Relaxed surfaces of Ti3GaO (Cmcm)

Miller indices refer to the conventional cell with roughly a = 3.1 Å, b = 10.5 Å, c = 8.4 Å. A slab's termination, or an adsorbate's site, needn't be the most stable one. Unless it was free, the lattice is the bulk crystal's, which may come from another functional.

A (130) slab with Cl added as an adsorbate (ClGa8O8Ti24), relaxed in r2SCAN with the first 20 atoms held:
41
Lattice="7.0246 0 0 0 8.2208 0 0 0 22.7761" pbc="T T F"
Ga 1.967 6.166 6.055
Ti 6.947 4.469 6.512
Ti 6.947 7.863 6.512
O 4.938 0.025 6.572
O 4.938 4.085 6.572
Ti 4.591 6.166 6.567
Ga 0.915 2.055 6.785
Ti 2.951 0.36 6.993
Ti 2.951 3.751 6.993
Ti 5.277 2.055 7.075
Ga 6.936 6.166 8.45
Ti 4.937 4.433 8.745
Ti 2.575 6.166 8.702
Ti 4.937 7.898 8.745
O 2.869 0.022 9.025
O 2.869 4.089 9.025
Ti 0.809 0.412 9.125
Ti 0.809 3.698 9.125
Ti 3.239 2.055 9.291
Ga 5.848 2.055 9.581
Ga 4.915 6.166 10.696
Ti 0.507 6.166 10.978
Ti 2.934 4.516 11.145
Ti 2.935 7.816 11.146
O 0.862 4.13 11.249
O 0.862 8.201 11.249
Ti 5.816 0.32 11.523
Ti 1.166 2.055 11.511
Ti 5.816 3.79 11.523
Ga 3.82 2.055 11.854
Ti 5.476 6.166 13.191
Ti 0.808 4.459 13.276
Ti 0.808 7.872 13.276
Ga 2.839 6.166 13.51
Ti 6.153 2.055 13.749
O 5.858 4.179 13.664
O 5.858 8.153 13.663
Ti 3.818 0.385 13.847
Ti 3.818 3.725 13.847
Ga 1.7 2.055 14.136
Cl 4.664 2.055 15.666

A (130) slab with Cl added as an adsorbate (ClGa8O8Ti24), relaxed in r2SCAN with the first 20 atoms held:
41
Lattice="7.0246 0 0 0 8.2208 0 0 0 22.7761" pbc="T T F"
Ga 1.967 6.166 6.055
Ti 6.947 4.469 6.512
Ti 6.947 7.863 6.512
O 4.938 0.025 6.572
O 4.938 4.085 6.572
Ti 4.591 6.166 6.567
Ga 0.915 2.055 6.785
Ti 2.951 0.36 6.993
Ti 2.951 3.751 6.993
Ti 5.277 2.055 7.075
Ga 6.936 6.166 8.45
Ti 4.937 4.433 8.745
Ti 2.575 6.166 8.702
Ti 4.937 7.898 8.745
O 2.869 0.022 9.025
O 2.869 4.089 9.025
Ti 0.809 0.412 9.125
Ti 0.809 3.698 9.125
Ti 3.239 2.055 9.291
Ga 5.848 2.055 9.581
Ga 4.929 6.166 10.741
Ti 0.52 6.165 11.018
Ti 2.932 4.49 11.123
Ti 2.931 7.841 11.123
O 0.883 4.135 11.281
O 0.883 8.195 11.281
Ti 5.855 0.324 11.516
Ti 5.855 3.787 11.516
Ti 1.188 2.055 11.586
Ga 3.849 2.055 11.786
Ga 2.929 6.165 13.341
Ti 5.548 6.165 13.307
Ti 0.831 4.492 13.355
Ti 0.831 7.839 13.354
O 5.798 0.071 13.654
Ti 3.812 0.383 13.724
Ti 6.223 2.055 13.707
Ti 3.812 3.727 13.723
O 5.798 4.038 13.653
Ga 1.784 2.055 14.249
Cl 0.154 6.166 15.149
